Relaxed structures from a DFT study of these cases:
- (cyclopentadienyl)tris(dimethylamido)hafnium adsorbed on a full inhibitor layer of 2,2,6,6-tetramethyl-3,5-heptanedione (enol) (bound by Hthd → C11H19O2* + ½ H2; 1.3 per nm²) on bare Cu(111)
- the reaction HfCp(NMe2)3 → C11H22HfN3* + H* (by C-H scission; HfCp(NMe2)3 = (cyclopentadienyl)tris(dimethylamido)hafnium) at a full inhibitor layer of 2,2,6,6-tetramethyl-3,5-heptanedione (enol) (bound by Hthd → C11H19O2* + ½ H2; 1.3 per nm²) on bare Cu(111)
- the reaction [C11H19O2]* + HfCp(NMe2)3 → NMe2* + [C11H19O2]Hf(C5H5)(NMe2)2* (HfCp(NMe2)3 = (cyclopentadienyl)tris(dimethylamido)hafnium) at a full inhibitor layer of 2,2,6,6-tetramethyl-3,5-heptanedione (enol) (bound by Hthd → C11H19O2* + ½ H2; 1.3 per nm²) on bare Cu(111)
- the reaction HfCp(NMe2)3 → Hf(C5H5)(NMe2)2* + NMe2* (HfCp(NMe2)3 = (cyclopentadienyl)tris(dimethylamido)hafnium) at a full inhibitor layer of 2,2,6,6-tetramethyl-3,5-heptanedione (enol) (bound by Hthd → C11H19O2* + ½ H2; 1.3 per nm²) on bare Cu(111)
- (cyclopentadienyl)tris(dimethylamido)hafnium adsorbed on a full inhibitor layer of 2,2,6,6-tetramethyl-3,5-heptanedione (enol) (bound by Hthd → C11H19O2* + ½ H2; 1.3 per nm²), less one molecule per cell, on bare Cu(111)
- the reaction HfCp(NMe2)3 → C11H22HfN3* + H* (by C-H scission; HfCp(NMe2)3 = (cyclopentadienyl)tris(dimethylamido)hafnium) at a full inhibitor layer of 2,2,6,6-tetramethyl-3,5-heptanedione (enol) (bound by Hthd → C11H19O2* + ½ H2; 1.3 per nm²), less one molecule per cell, on bare Cu(111)

They can include metastable forms and reference structures, such as a clean host or a free molecule. Learned potentials proposed many of the starting structures, and made any amorphous part.

A slab (C22Cu108H38O4), relaxed in r2SCAN+rVV10 with the first 54 atoms held:
172
Lattice="13.0813 0 0 -6.5407 11.3288 0 0 0 25" pbc="T T F"
Cu 2.907 0 6
Cu 7.267 0 6
Cu 11.628 0 6
Cu 0.727 1.259 6
Cu 5.087 1.259 6
Cu 9.448 1.259 6
Cu -1.454 2.518 6
Cu 2.907 2.518 6
Cu 7.267 2.518 6
Cu 0.727 3.776 6
Cu 5.087 3.776 6
Cu 9.448 3.776 6
Cu -1.454 5.035 6
Cu 2.907 5.035 6
Cu 7.267 5.035 6
Cu -3.634 6.294 6
Cu 0.727 6.294 6
Cu 5.087 6.294 6
Cu -1.454 7.553 6
Cu 2.907 7.553 6
Cu 7.267 7.553 6
Cu -3.634 8.811 6
Cu 0.727 8.811 6
Cu 5.087 8.811 6
Cu -5.814 10.07 6
Cu -1.453 10.07 6
Cu 2.907 10.07 6
Cu 1.454 0 8.056
Cu 5.814 0 8.056
Cu 10.174 0 8.056
Cu -0.727 1.259 8.056
Cu 3.634 1.259 8.056
Cu 7.994 1.259 8.056
Cu 1.454 2.518 8.056
Cu 5.814 2.518 8.056
Cu 10.174 2.518 8.056
Cu -0.727 3.776 8.056
Cu 3.634 3.776 8.056
Cu 7.994 3.776 8.056
Cu -2.907 5.035 8.056
Cu 1.454 5.035 8.056
Cu 5.814 5.035 8.056
Cu -0.727 6.294 8.056
Cu 3.634 6.294 8.056
Cu 7.994 6.294 8.056
Cu -2.907 7.553 8.056
Cu 1.454 7.553 8.056
Cu 5.814 7.553 8.056
Cu -5.087 8.811 8.056
Cu -0.727 8.811 8.056
Cu 3.634 8.811 8.056
Cu -2.907 10.07 8.056
Cu 1.454 10.07 8.056
Cu 5.814 10.07 8.056
Cu 8.72 0.004 10.106
Cu 2.179 1.233 10.119
Cu 6.536 1.242 10.078
Cu 10.882 1.251 10.097
Cu -0.003 2.505 10.076
Cu 4.346 2.506 10.086
Cu 8.723 2.518 10.142
Cu 2.17 3.767 10.082
Cu 6.526 3.766 10.077
Cu 10.878 3.768 10.133
Cu -0.023 5.02 10.112
Cu 4.348 5.02 10.083
Cu 8.722 5.006 10.135
Cu -2.19 6.275 10.102
Cu 2.175 6.277 10.083
Cu 6.537 6.301 10.108
Cu 0 7.536 10.082
Cu 4.351 7.537 10.082
Cu 8.709 7.543 10.14
Cu -2.201 8.803 10.105
Cu 2.173 8.799 10.085
Cu 6.539 8.802 10.115
Cu -4.374 10.058 10.13
Cu -0.007 10.051 10.084
Cu 4.352 10.061 10.08
Cu -2.201 11.312 10.107
Cu 6.541 11.305 10.111
Cu 0.71 1.254 12.138
Cu 5.083 1.26 12.101
Cu -1.409 2.472 12.09
Cu 2.889 2.525 12.118
Cu 7.19 2.506 12.099
Cu 0.737 3.752 12.132
Cu 5.05 3.769 12.131
Cu 2.888 5.018 12.133
Cu 7.207 5.006 12.106
Cu 0.737 6.28 12.123
Cu 5.032 6.263 12.114
Cu 9.42 6.298 12.14
Cu 2.876 7.525 12.127
Cu -1.424 7.551 12.089
Cu 0.734 8.793 12.134
Cu 5.014 8.789 12.09
Cu 2.887 10.036 12.117
Cu -1.409 10.058 12.121
Cu 0.706 11.309 12.106
Cu 5.069 11.3 12.119
Cu 2.889 0.026 12.188
Cu 9.447 1.196 12.178
Cu -1.401 5.011 12.166
Cu 7.201 7.489 12.189
Cu -3.602 8.795 12.163
Cu 7.214 10.088 12.175
Cu 9.411 3.746 12.259
O -2.744 5.031 13.816
O 7.579 8.738 13.813
O 9.251 2.402 13.92
O -3.302 10.437 13.985
H -1.689 7.33 14.218
H 5.06 8.031 14.318
H 4.579 1.263 14.401
H 6.915 6.303 14.5
H 2.707 11.105 14.486
H 0.021 5.55 14.669
H 7.687 0.495 14.887
H 3.053 1.993 14.918
C 9.577 2.497 15.145
C -2.549 4.816 15.071
C 7.546 8.893 15.09
C -3.704 10.586 15.185
C 8.638 0.16 15.31
C 3.96 1.494 15.273
C -2.05 7.272 15.253
H -3.112 7.529 15.25
C 5.165 8.254 15.386
H 4.881 9.297 15.544
H -1.059 10.533 15.513
C 6.969 6.52 15.571
H 11.357 0.519 15.674
C 10.151 3.644 15.716
C -0.29 5.562 15.72
C -4.756 9.844 15.747
H -1.51 8.032 15.818
H 4.518 2.198 15.896
C -1.787 5.893 15.852
H 7.982 6.288 15.912
H 4.457 7.613 15.918
C 6.594 7.979 15.87
H 1.898 10.658 15.992
C 3.641 0.226 16.068
C 9.352 1.282 16.056
H 6.273 5.849 16.079
H -0.061 4.585 16.153
H 0.303 6.323 16.235
C -1.58 10.849 16.42
C 10.725 0.773 16.529
H 10.366 3.586 16.771
H -4.932 9.975 16.8
H 7.531 2.095 16.927
H 5.61 0.209 16.968
H -1.76 9.973 17.047
H 1.93 1.05 17.137
H 11.25 1.517 17.13
H 4.05 11.202 17.136
C 8.492 1.696 17.26
C -2.166 5.927 17.338
C 2.911 0.622 17.353
C 6.653 8.2 17.382
H -3.244 6.041 17.475
H 6.336 9.209 17.658
H -1.673 6.78 17.81
H 7.656 8.028 17.778
H 8.299 0.82 17.883
H 3.5 1.376 17.88
H 8.977 2.45 17.88
H -1.842 5.033 17.872
H 5.976 7.496 17.869
H -3.76 11.108 18.034

A slab (C33Cu108H61HfN3O4), relaxed in r2SCAN+rVV10 with the first 54 atoms held:
210
Lattice="13.0813 0 0 -6.5407 11.3288 0 0 0 30" pbc="T T F"
Cu 2.907 0 6
Cu 7.267 0 6
Cu 11.628 0 6
Cu 0.727 1.259 6
Cu 5.087 1.259 6
Cu 9.448 1.259 6
Cu -1.454 2.518 6
Cu 2.907 2.518 6
Cu 7.267 2.518 6
Cu 0.727 3.776 6
Cu 5.087 3.776 6
Cu 9.448 3.776 6
Cu -1.454 5.035 6
Cu 2.907 5.035 6
Cu 7.267 5.035 6
Cu -3.634 6.294 6
Cu 0.727 6.294 6
Cu 5.087 6.294 6
Cu -1.454 7.553 6
Cu 2.907 7.553 6
Cu 7.267 7.553 6
Cu -3.634 8.811 6
Cu 0.727 8.811 6
Cu 5.087 8.811 6
Cu -5.814 10.07 6
Cu -1.453 10.07 6
Cu 2.907 10.07 6
Cu 1.454 0 8.056
Cu 5.814 0 8.056
Cu 10.174 0 8.056
Cu -0.727 1.259 8.056
Cu 3.634 1.259 8.056
Cu 7.994 1.259 8.056
Cu 1.454 2.518 8.056
Cu 5.814 2.518 8.056
Cu 10.174 2.518 8.056
Cu -0.727 3.776 8.056
Cu 3.634 3.776 8.056
Cu 7.994 3.776 8.056
Cu -2.907 5.035 8.056
Cu 1.454 5.035 8.056
Cu 5.814 5.035 8.056
Cu -0.727 6.294 8.056
Cu 3.634 6.294 8.056
Cu 7.994 6.294 8.056
Cu -2.907 7.553 8.056
Cu 1.454 7.553 8.056
Cu 5.814 7.553 8.056
Cu -5.087 8.811 8.056
Cu -0.727 8.811 8.056
Cu 3.634 8.811 8.056
Cu -2.907 10.07 8.056
Cu 1.454 10.07 8.056
Cu 5.814 10.07 8.056
Cu 8.74 0.02 10.125
Cu 2.193 1.247 10.095
Cu 6.549 1.246 10.08
Cu 10.882 1.275 10.135
Cu -0.011 2.521 10.093
Cu 4.349 2.513 10.083
Cu 2.145 3.768 10.138
Cu 6.525 3.762 10.091
Cu 10.867 3.767 10.134
Cu 0.003 4.995 10.121
Cu 4.333 5.013 10.093
Cu 8.721 5.005 10.128
Cu -2.192 6.285 10.076
Cu 2.177 6.266 10.093
Cu 6.523 6.282 10.087
Cu 0.001 7.523 10.084
Cu 4.345 7.526 10.074
Cu 8.709 7.546 10.111
Cu -2.193 8.81 10.123
Cu 2.176 8.792 10.086
Cu 6.534 8.798 10.082
Cu -4.36 10.056 10.11
Cu -0.011 10.057 10.097
Cu 4.341 10.054 10.063
Cu -2.179 11.308 10.097
Cu 6.527 11.308 10.075
Cu 8.741 2.519 10.19
Cu 0.749 1.196 12.025
Cu 2.906 0.028 12.129
Cu 5.113 1.28 12.074
Cu 2.933 2.516 12.142
Cu 7.232 2.511 12.109
Cu 11.602 2.521 12.132
Cu 5.049 3.776 12.144
Cu 7.224 5.03 12.088
Cu -1.472 5.081 12.073
Cu 0.746 6.255 12.133
Cu 5.029 6.27 12.126
Cu 9.444 6.292 12.129
Cu -1.429 7.529 12.111
Cu 2.896 7.51 12.123
Cu 7.205 7.493 12.105
Cu 0.736 8.782 12.098
Cu 5.032 8.783 12.074
Cu 2.888 10.032 12.12
Cu 7.212 10.057 12.107
Cu 0.734 11.311 12.103
Cu 5.043 11.279 12.063
Cu -3.607 8.755 12.158
Cu -1.386 10.045 12.172
Cu 9.424 1.237 12.327
Cu 0.781 3.724 12.336
Cu 2.895 5.007 12.259
Cu 9.389 3.815 12.388
N -0.403 2.915 13.732
O -4.99 9.086 13.742
O -2.641 10.565 13.781
H 0.563 1.012 14.019
H 5.643 3.424 14.189
H -1.256 4.811 14.19
O 9.262 1.726 14.31
H 0.743 7.384 14.344
H 6.084 7.455 14.313
O 9.245 4.681 14.431
H 6.353 5.032 14.384
H 5.508 9.728 14.444
H 5.077 1.178 14.497
C -0.168 1.693 14.496
H 11.98 1.134 14.626
H 3.316 8.128 14.556
C -0.924 3.886 14.681
H -0.301 9.527 14.669
H 3.253 2.418 14.753
C 5.901 4.198 14.94
H 3.519 10.704 14.92
H 6.649 0.601 14.981
C -4.977 9.341 15.005
C -2.787 10.489 15.049
Hf 2.881 5.069 15.066
H 7.478 6.771 15.131
H 1.785 10.671 15.081
H -1.776 3.464 15.215
H -3.683 7.072 15.247
C 1.407 7.151 15.168
C 5.636 0.776 15.346
C 6.598 7.394 15.281
C 2.764 7.539 15.277
H -0.142 4.143 15.401
H 0.238 1.931 15.483
H -2.026 6.575 15.465
C 5.749 9.706 15.514
C 9.158 1.882 15.562
H 6.693 3.759 15.556
C -3.966 10.044 15.647
H 2.194 1.432 15.746
C 9.275 4.381 15.655
N 4.754 4.571 15.74
C -0.63 9.608 15.71
C 2.712 10.729 15.652
C 2.818 2.334 15.76
C 6.934 8.792 15.799
H 5.96 10.723 15.842
C -1.565 10.817 15.894
C -2.969 6.733 15.995
H 5.924 6.872 15.958
H -1.133 8.68 15.982
H 5.681 1.561 16.1
N 2.054 3.518 16.109
H 4.876 9.347 16.057
C 9.044 3.113 16.207
C 1.073 6.4 16.307
H 0.251 9.714 16.341
H 2.775 9.846 16.287
C 9.305 0.661 16.495
H 3.641 2.177 16.467
H 0.109 5.963 16.511
C 3.251 7.056 16.515
H 11.476 0.982 16.586
C 9.668 5.46 16.702
H -2.821 7.533 16.725
H -4.031 10.12 16.717
H 4.242 7.198 16.912
H -1.422 4.588 17.012
H 7.223 0.592 17.124
H 7.611 6.086 17.122
C 2.213 6.341 17.145
C 5.01 4.479 17.165
C 10.642 0.778 17.252
H 9.038 3.068 17.284
C 7.166 8.81 17.313
H 0.74 2.427 17.352
C 1.388 3.315 17.374
H 5.631 3.604 17.399
C -1.891 10.935 17.387
H 3.887 0.362 17.585
C 8.211 0.606 17.567
H 0.764 4.165 17.643
C -2.253 4.978 17.594
H 5.542 5.356 17.571
C 8.483 5.705 17.644
H 8.093 8.32 17.6
H 4.078 4.377 17.724
H 7.185 9.834 17.693
H 6.342 8.294 17.812
H -2.237 9.982 17.792
H 4.306 11.176 17.789
H -0.994 11.211 17.939
H 10.598 1.589 17.982
H 8.192 4.782 18.149
H 2.279 5.84 18.098
H 2.112 3.149 18.19
H -1.892 5.821 18.192
H 1.794 11.023 18.159
H 8.262 1.452 18.254
H 10.515 4.194 18.285
H 8.769 6.426 18.414

A slab (C33Cu108H61HfN3O4), relaxed in r2SCAN+rVV10 with the first 54 atoms held:
210
Lattice="13.0813 0 0 -6.5407 11.3288 0 0 0 30" pbc="T T F"
Cu 2.907 0 6
Cu 7.267 0 6
Cu 11.628 0 6
Cu 0.727 1.259 6
Cu 5.087 1.259 6
Cu 9.448 1.259 6
Cu -1.454 2.518 6
Cu 2.907 2.518 6
Cu 7.267 2.518 6
Cu 0.727 3.776 6
Cu 5.087 3.776 6
Cu 9.448 3.776 6
Cu -1.454 5.035 6
Cu 2.907 5.035 6
Cu 7.267 5.035 6
Cu -3.634 6.294 6
Cu 0.727 6.294 6
Cu 5.087 6.294 6
Cu -1.454 7.553 6
Cu 2.907 7.553 6
Cu 7.267 7.553 6
Cu -3.634 8.811 6
Cu 0.727 8.811 6
Cu 5.087 8.811 6
Cu -5.814 10.07 6
Cu -1.453 10.07 6
Cu 2.907 10.07 6
Cu 1.454 0 8.056
Cu 5.814 0 8.056
Cu 10.174 0 8.056
Cu -0.727 1.259 8.056
Cu 3.634 1.259 8.056
Cu 7.994 1.259 8.056
Cu 1.454 2.518 8.056
Cu 5.814 2.518 8.056
Cu 10.174 2.518 8.056
Cu -0.727 3.776 8.056
Cu 3.634 3.776 8.056
Cu 7.994 3.776 8.056
Cu -2.907 5.035 8.056
Cu 1.454 5.035 8.056
Cu 5.814 5.035 8.056
Cu -0.727 6.294 8.056
Cu 3.634 6.294 8.056
Cu 7.994 6.294 8.056
Cu -2.907 7.553 8.056
Cu 1.454 7.553 8.056
Cu 5.814 7.553 8.056
Cu -5.087 8.811 8.056
Cu -0.727 8.811 8.056
Cu 3.634 8.811 8.056
Cu -2.907 10.07 8.056
Cu 1.454 10.07 8.056
Cu 5.814 10.07 8.056
Cu 8.741 0.016 10.14
Cu 6.533 1.249 10.091
Cu 2.193 1.261 10.105
Cu 10.875 1.275 10.149
Cu -0.01 2.511 10.1
Cu 4.341 2.512 10.097
Cu 6.515 3.756 10.105
Cu 10.878 3.766 10.087
Cu 0.002 4.985 10.12
Cu 4.337 5.004 10.091
Cu 8.706 5.016 10.089
Cu -2.192 6.281 10.071
Cu 2.187 6.257 10.091
Cu 6.529 6.275 10.072
Cu 0.003 7.532 10.071
Cu 4.357 7.531 10.072
Cu -4.359 7.56 10.108
Cu -2.185 8.813 10.1
Cu 2.182 8.804 10.079
Cu 6.54 8.808 10.096
Cu -4.364 10.062 10.125
Cu -0.005 10.059 10.102
Cu 4.349 10.057 10.078
Cu -2.18 11.313 10.102
Cu 6.534 11.305 10.093
Cu 8.722 2.486 10.154
Cu 2.138 3.752 10.162
Cu 0.756 1.206 12.046
Cu 2.921 0.045 12.12
Cu 7.279 -0.001 12.106
Cu 5.091 1.28 12.115
Cu 7.236 2.509 12.131
Cu 11.602 2.548 12.118
Cu 9.4 3.787 12.145
Cu 7.242 5.014 12.106
Cu -1.491 5.072 12.075
Cu 0.743 6.261 12.086
Cu 5.057 6.259 12.092
Cu 9.43 6.27 12.118
Cu -1.423 7.508 12.072
Cu 2.901 7.524 12.089
Cu 7.24 7.488 12.082
Cu 0.754 8.772 12.097
Cu 5.048 8.772 12.09
Cu 2.898 10.044 12.133
Cu -1.379 10.062 12.139
Cu 5.046 11.3 12.073
Cu 5.053 3.771 12.184
Cu 2.901 4.986 12.214
Cu -3.632 8.744 12.158
Cu 7.229 10.021 12.162
Cu 2.937 2.528 12.263
Cu 0.773 3.717 12.406
Cu 9.417 1.258 12.485
O -2.625 9.775 13.718
N -0.527 3.08 13.778
H 0.212 1.104 14.09
O -5.336 9.849 14.054
H -1.106 5.088 14.193
H -0.41 10.996 14.168
H 7.089 6.89 14.282
H -0.188 8.528 14.342
H 5.387 8.553 14.251
H 5.935 4.243 14.368
O 9.241 1.687 14.523
C -0.467 1.84 14.549
H 1.358 6.469 14.462
H 11.624 1.381 14.633
C -1.208 4.071 14.61
H 4.02 6.742 14.56
H 3.526 10.497 14.559
H 10.812 3.854 14.717
H 2.909 1.15 14.795
H 6.807 2.808 14.918
H 1.803 10.512 14.86
C -2.634 9.583 15.001
Hf 3.101 3.811 15.134
C -5.068 9.215 15.112
C 6.119 3.603 15.245
H 5.501 9.995 15.238
C -0.718 11.093 15.217
H 5.115 0.593 15.271
C 1.999 6.113 15.257
C 3.41 6.265 15.314
C 5.561 8.913 15.275
C 2.772 10.411 15.347
C 7.105 6.983 15.38
C -0.4 8.591 15.418
O 9.051 4.604 15.529
H -0.093 2.045 15.555
H -0.762 4.089 15.615
H 1.535 0.503 15.677
H 8.044 6.548 15.714
H -0.864 7.65 15.726
C -3.777 9.199 15.671
C -1.317 9.78 15.733
H 6.71 0.035 15.778
C 2.423 1.133 15.783
C 9.326 1.56 15.79
N 4.882 3.066 15.776
H 6.283 6.374 15.752
C 6.902 8.44 15.794
H 2.838 9.406 15.77
H 4.757 8.527 15.898
H 0.553 8.695 15.939
H 6.659 4.206 15.985
N 2.071 2.469 16.236
H 11.71 0.22 16.341
C 9.509 0.146 16.421
C 1.59 5.436 16.418
H 3.101 0.636 16.486
C 3.859 5.704 16.532
C 9.297 3.993 16.581
H -3.245 6.611 16.642
C 9.326 2.586 16.736
H 0.575 5.167 16.665
H -3.679 8.89 16.697
H 4.876 5.65 16.887
C 10.909 0.05 17.057
H 5.951 1.847 17.122
C 5.121 2.563 17.114
C 2.739 5.172 17.204
H -1.738 5.869 17.16
C 6.951 8.576 17.322
C -1.495 9.853 17.253
H 7.527 0.296 17.383
H 0.553 1.657 17.45
H 4.236 2.079 17.525
C 1.38 2.378 17.502
C -2.76 6.104 17.473
H 4.507 10.387 17.495
H -2.188 10.644 17.548
H 6.903 9.624 17.628
C 1.983 11.242 17.586
H 9.454 2.243 17.749
H 7.852 8.131 17.747
H -1.856 8.906 17.659
H -0.53 10.057 17.716
H 11.013 0.792 17.85
H 0.964 3.336 17.808
H 5.41 3.381 17.795
H 7.587 5.708 17.773
H 6.094 8.056 17.758
H 1.909 10.171 17.793
C 9.578 4.829 17.87
H 2.765 4.656 18.152
H 2.053 2.024 18.299
H -2.698 6.784 18.328
H 8.869 0.398 18.5
H -1.746 3.687 18.474
C 8.215 5.174 18.486
H 7.691 4.264 18.788
C 10.426 4.102 18.919
H 9.886 3.289 19.407
H 8.341 5.805 19.372
H -2.359 4.807 19.701

A slab (C33Cu108H61HfN3O4), relaxed in r2SCAN+rVV10 with the first 54 atoms held:
210
Lattice="13.0813 0 0 -6.5407 11.3288 0 0 0 30" pbc="T T F"
Cu 2.907 0 6
Cu 7.267 0 6
Cu 11.628 0 6
Cu 0.727 1.259 6
Cu 5.087 1.259 6
Cu 9.448 1.259 6
Cu -1.454 2.518 6
Cu 2.907 2.518 6
Cu 7.267 2.518 6
Cu 0.727 3.776 6
Cu 5.087 3.776 6
Cu 9.448 3.776 6
Cu -1.454 5.035 6
Cu 2.907 5.035 6
Cu 7.267 5.035 6
Cu -3.634 6.294 6
Cu 0.727 6.294 6
Cu 5.087 6.294 6
Cu -1.454 7.553 6
Cu 2.907 7.553 6
Cu 7.267 7.553 6
Cu -3.634 8.811 6
Cu 0.727 8.811 6
Cu 5.087 8.811 6
Cu -5.814 10.07 6
Cu -1.453 10.07 6
Cu 2.907 10.07 6
Cu 1.454 0 8.056
Cu 5.814 0 8.056
Cu 10.174 0 8.056
Cu -0.727 1.259 8.056
Cu 3.634 1.259 8.056
Cu 7.994 1.259 8.056
Cu 1.454 2.518 8.056
Cu 5.814 2.518 8.056
Cu 10.174 2.518 8.056
Cu -0.727 3.776 8.056
Cu 3.634 3.776 8.056
Cu 7.994 3.776 8.056
Cu -2.907 5.035 8.056
Cu 1.454 5.035 8.056
Cu 5.814 5.035 8.056
Cu -0.727 6.294 8.056
Cu 3.634 6.294 8.056
Cu 7.994 6.294 8.056
Cu -2.907 7.553 8.056
Cu 1.454 7.553 8.056
Cu 5.814 7.553 8.056
Cu -5.087 8.811 8.056
Cu -0.727 8.811 8.056
Cu 3.634 8.811 8.056
Cu -2.907 10.07 8.056
Cu 1.454 10.07 8.056
Cu 5.814 10.07 8.056
Cu 2.189 1.237 10.094
Cu 6.534 1.246 10.088
Cu 10.898 1.25 10.12
Cu -0.031 2.509 10.103
Cu 4.36 2.506 10.085
Cu 8.709 2.514 10.081
Cu 10.902 3.74 10.137
Cu 2.169 3.759 10.084
Cu 6.53 3.77 10.088
Cu -0.012 5.027 10.09
Cu 4.346 5.017 10.084
Cu 8.716 5.026 10.082
Cu -2.189 6.276 10.088
Cu 2.174 6.278 10.089
Cu 6.534 6.294 10.103
Cu -0.007 7.538 10.091
Cu 8.705 7.549 10.115
Cu 4.358 7.558 10.104
Cu -2.195 8.8 10.098
Cu 2.171 8.794 10.084
Cu 6.533 8.809 10.134
Cu -4.378 10.063 10.133
Cu -0.002 10.054 10.083
Cu -2.193 11.312 10.112
Cu 2.175 11.31 10.076
Cu 6.523 11.303 10.142
Cu 4.367 10.079 10.155
Cu 9.34 1.246 12.066
Cu 0.781 1.284 12.053
Cu 5.096 1.26 12.127
Cu 2.924 2.532 12.126
Cu 7.231 2.513 12.134
Cu 0.731 3.785 12.11
Cu 5.075 3.759 12.132
Cu 9.406 3.77 12.121
Cu -1.463 5.02 12.126
Cu 2.888 5.019 12.134
Cu 7.255 5.004 12.124
Cu 5.051 6.246 12.089
Cu 0.715 6.28 12.129
Cu 9.446 6.256 12.133
Cu -1.45 7.521 12.125
Cu 2.868 7.524 12.126
Cu -3.601 8.754 12.141
Cu 0.712 8.783 12.139
Cu -1.428 10.038 12.108
Cu 2.85 10.043 12.121
Cu 0.695 11.303 12.124
Cu 2.954 0.023 12.189
Cu 7.278 7.488 12.159
Cu 5.01 8.787 12.182
Cu 7.252 10.069 12.193
Cu 11.565 0.012 12.253
Cu 11.595 2.532 12.28
N 11.606 1.263 13.826
O 6.455 8.689 13.793
O -4.301 10.225 13.839
H 0.643 1.341 14.089
H 9.504 1.312 14.181
H 5.216 6.398 14.25
H -1.817 10.815 14.363
H -1.236 4.437 14.616
H 3.979 8.541 14.647
C -0.285 1.206 14.669
C 10.454 1.229 14.729
H 9.655 5.799 14.799
H 2.998 1.265 14.878
H -0.365 5.949 14.903
H -2.445 7.224 15.109
C 6.661 8.602 15.063
C -4.35 10.01 15.102
H 12.874 0.238 15.181
H 10.422 0.287 15.295
H 7.146 3.387 15.305
H 6.562 5.902 15.284
C 5.579 6.383 15.286
H 7.442 1.651 15.417
H -0.299 2.004 15.429
H 10.49 2.061 15.446
C -0.82 5.085 15.399
H -1.683 9.36 15.365
C -1.905 10.43 15.385
C -2.944 6.38 15.594
H 5.819 2.291 15.68
C 4.268 8.474 15.7
C 7.747 9.21 15.698
C 2.962 0.892 15.906
C 6.881 2.482 15.855
H -0.035 4.532 15.915
H 4.885 5.766 15.86
C 5.637 7.8 15.867
C -3.296 10.71 15.966
H -1.143 10.929 15.987
H 4.282 9.48 16.123
H -3.721 6.785 16.248
H 3.503 7.894 16.223
H 1.985 1.131 16.334
H 8.56 4.711 16.409
C -1.917 5.553 16.361
H 3.72 1.426 16.485
H 7.809 9.081 16.763
C 9.199 4.064 16.988
C 10.559 4.327 17.032
H -0.806 7.287 17.025
H 12.77 0.169 17.286
C 7.155 2.604 17.363
C 5.97 7.706 17.358
C -3.32 10.257 17.427
H 6.535 4.701 17.478
C -1.296 6.418 17.471
H 6.933 7.217 17.528
H -3.146 9.182 17.518
C 8.632 2.926 17.594
O -1.673 3.561 17.628
H 3.589 11.08 17.593
H 7.358 0.457 17.661
H 5.252 3.532 17.806
H 0.649 3.817 17.804
H 5.981 8.687 17.839
H 5.723 1.095 17.899
H 5.204 7.106 17.853
H -4.263 10.502 17.919
C 6.314 3.746 17.955
H -0.56 5.852 18.041
H -2.522 10.767 17.97
C 6.784 1.297 18.057
C 12.242 0.075 18.224
H -2.065 6.775 18.162
O 9.294 2.145 18.332
C 4.318 11.163 18.383
H 1.908 2.955 18.712
C 1.053 3.651 18.801
H 6.495 3.849 19.027
H 6.967 1.352 19.131
H 1.467 4.605 19.167
Hf 11.3 2.227 19.259
C 12.816 0.18 19.514
H 0.773 0.378 19.73
N 0.04 3.13 19.685
C 4.032 11.141 19.763
H 3.058 10.99 20.202
C 11.786 0.023 20.466
H 8.751 1.671 20.874
H 1.475 2.194 20.946
N 10.339 3.053 20.858
C 0.614 2.883 20.991
H -1.418 4.658 21.138
C 9.102 2.547 21.417
H 8.305 3.305 21.367
H 0.979 3.816 21.448
H 11.899 0.061 21.539
H 9.975 5.013 21.545
C -2.323 4.242 21.577
H -0.122 2.456 21.676
H 9.218 2.272 22.477
H -2.13 4.025 22.64
